Relaxed surfaces of Rb6PtTe2 (Immm)

Miller indices refer to the conventional cell with roughly a = 5.8 Å, b = 17.4 Å, c = 8.2 Å. A slab's termination, or an adsorbate's site, needn't be the most stable one. Unless it was free, the lattice is the bulk crystal's, which may come from another functional.

A (101) slab (3 Pt, 18 Rb and 6 Te atoms), relaxed in r2SCAN+rVV10:
27
Lattice="10.0628 0 0 -4.9784 8.745 0 0 0 28.0047" pbc="T T F"
Rb 0.107 0.185 8.034
Rb 4.83 2.922 8.04
Rb 0.149 5.643 8.04
Te 6.719 5.829 9.124
Te 1.742 8.723 9.124
Pt 1.704 2.931 9.37
Rb 3.302 0.083 10.398
Rb -1.562 2.91 10.398
Rb 3.337 5.74 10.532
Rb 1.76 3.028 12.746
Rb 6.595 5.834 12.81
Rb 1.807 8.618 12.81
Te 8.408 2.904 14.002
Pt 3.386 5.824 14.002
Te -1.636 8.743 14.002
Rb 4.965 3.029 15.195
Rb 0.176 5.813 15.195
Rb 5.011 8.62 15.259
Rb 3.434 5.907 17.472
Rb 8.449 2.82 17.606
Rb -1.73 8.737 17.606
Pt 5.068 8.716 18.635
Te 5.03 2.924 18.881
Te 0.052 5.818 18.881
Rb 1.58 2.718 19.971
Rb 6.622 6.004 19.964
Rb 1.941 8.725 19.964

A (031) slab (3 Pt, 18 Rb and 6 Te atoms), relaxed in r2SCAN+rVV10:
27
Lattice="5.837 0 0 2.9185 15.1411 0 0 0 28.072" pbc="T T F"
Rb 5.837 10.005 7.928
Rb 2.919 4.751 8.147
Rb 5.837 0.154 8.198
Te 2.919 11.763 9.141
Te 5.837 6.605 9.237
Pt 2.919 1.637 9.369
Rb 5.837 13.538 10.386
Rb 5.837 3.199 10.48
Rb 2.919 8.334 10.583
Rb 2.919 1.662 12.737
Rb 2.919 11.579 12.834
Rb 5.837 6.824 12.911
Pt 2.919 8.379 14.036
Te 5.837 13.378 14.008
Te 5.837 3.381 14.064
Rb 2.919 5.179 15.238
Rb 5.837 9.934 15.161
Rb 2.919 15.097 15.335
Rb 2.919 8.424 17.489
Rb 5.837 13.559 17.592
Rb 5.837 3.221 17.686
Pt 2.919 15.122 18.703
Te 5.837 10.153 18.835
Te 2.919 4.996 18.931
Rb 2.919 1.464 19.874
Rb 2.919 12.008 19.925
Rb 5.837 6.753 20.144

A (051) slab (4 Pt, 24 Rb and 8 Te atoms), relaxed in r2SCAN+rVV10:
36
Lattice="5.837 0 0 2.9185 22.4114 0 0 0 29.0842" pbc="T T F"
Rb 5.837 2.673 7.921
Te 2.919 4.67 8.754
Rb 5.837 20.664 8.95
Rb 5.837 6.547 9.489
Rb 2.919 15.518 9.835
Pt 2.919 22.327 9.806
Rb 2.919 1.643 10.604
Te 5.837 17.449 10.698
Rb 5.837 10.607 11.176
Rb 2.919 19.457 11.495
Te 2.919 12.538 11.908
Rb 2.919 5.811 12.166
Pt 5.837 7.656 12.796
Rb 5.837 14.497 12.875
Rb 5.837 0.764 13.074
Rb 2.919 9.353 13.656
Te 2.919 2.721 14.04
Rb 5.837 18.123 14.333
Rb 5.837 4.718 14.751
Te 2.919 20.121 15.044
Rb 2.919 13.488 15.428
Rb 5.837 22.078 16.01
Rb 5.837 8.345 16.209
Pt 5.837 15.185 16.288
Rb 2.919 17.031 16.918
Te 2.919 10.303 17.176
Rb 2.919 3.384 17.589
Rb 5.837 12.234 17.908
Te 5.837 5.392 18.386
Rb 2.919 21.199 18.48
Rb 2.919 7.323 19.249
Pt 2.919 0.515 19.278
Rb 5.837 16.294 19.595
Rb 5.837 2.178 20.134
Te 2.919 18.171 20.33
Rb 5.837 20.169 21.163

A (010) slab (4 Pt, 24 Rb and 8 Te atoms), relaxed in r2SCAN+rVV10:
36
Lattice="5.837 0 0 0 16.5233 0 0 0 33.2987" pbc="T T F"
Rb 2.919 1.856 7.957
Rb 2.919 14.667 7.957
Pt 0 0 8.21
Rb 0 6.079 10.716
Rb 0 10.445 10.716
Rb 0 1.932 10.82
Te 2.919 4.103 10.8
Te 2.919 12.42 10.8
Rb 0 14.591 10.82
Te 0 8.262 13.663
Rb 2.919 6.108 13.848
Rb 2.919 10.415 13.848
Te 0 0 13.896
Rb 2.919 2.137 13.9
Rb 2.919 14.386 13.9
Rb 0 2.294 16.649
Pt 2.919 4.215 16.649
Rb 0 6.103 16.649
Rb 0 10.421 16.649
Pt 2.919 12.308 16.649
Rb 0 14.229 16.649
Te 0 0 19.403
Rb 2.919 2.137 19.399
Rb 2.919 14.386 19.399
Rb 2.919 6.108 19.451
Rb 2.919 10.415 19.451
Te 0 8.262 19.636
Rb 0 1.932 22.479
Te 2.919 4.103 22.499
Te 2.919 12.42 22.499
Rb 0 14.591 22.479
Rb 0 6.079 22.583
Rb 0 10.445 22.583
Pt 0 0 25.088
Rb 2.919 1.856 25.342
Rb 2.919 14.667 25.342
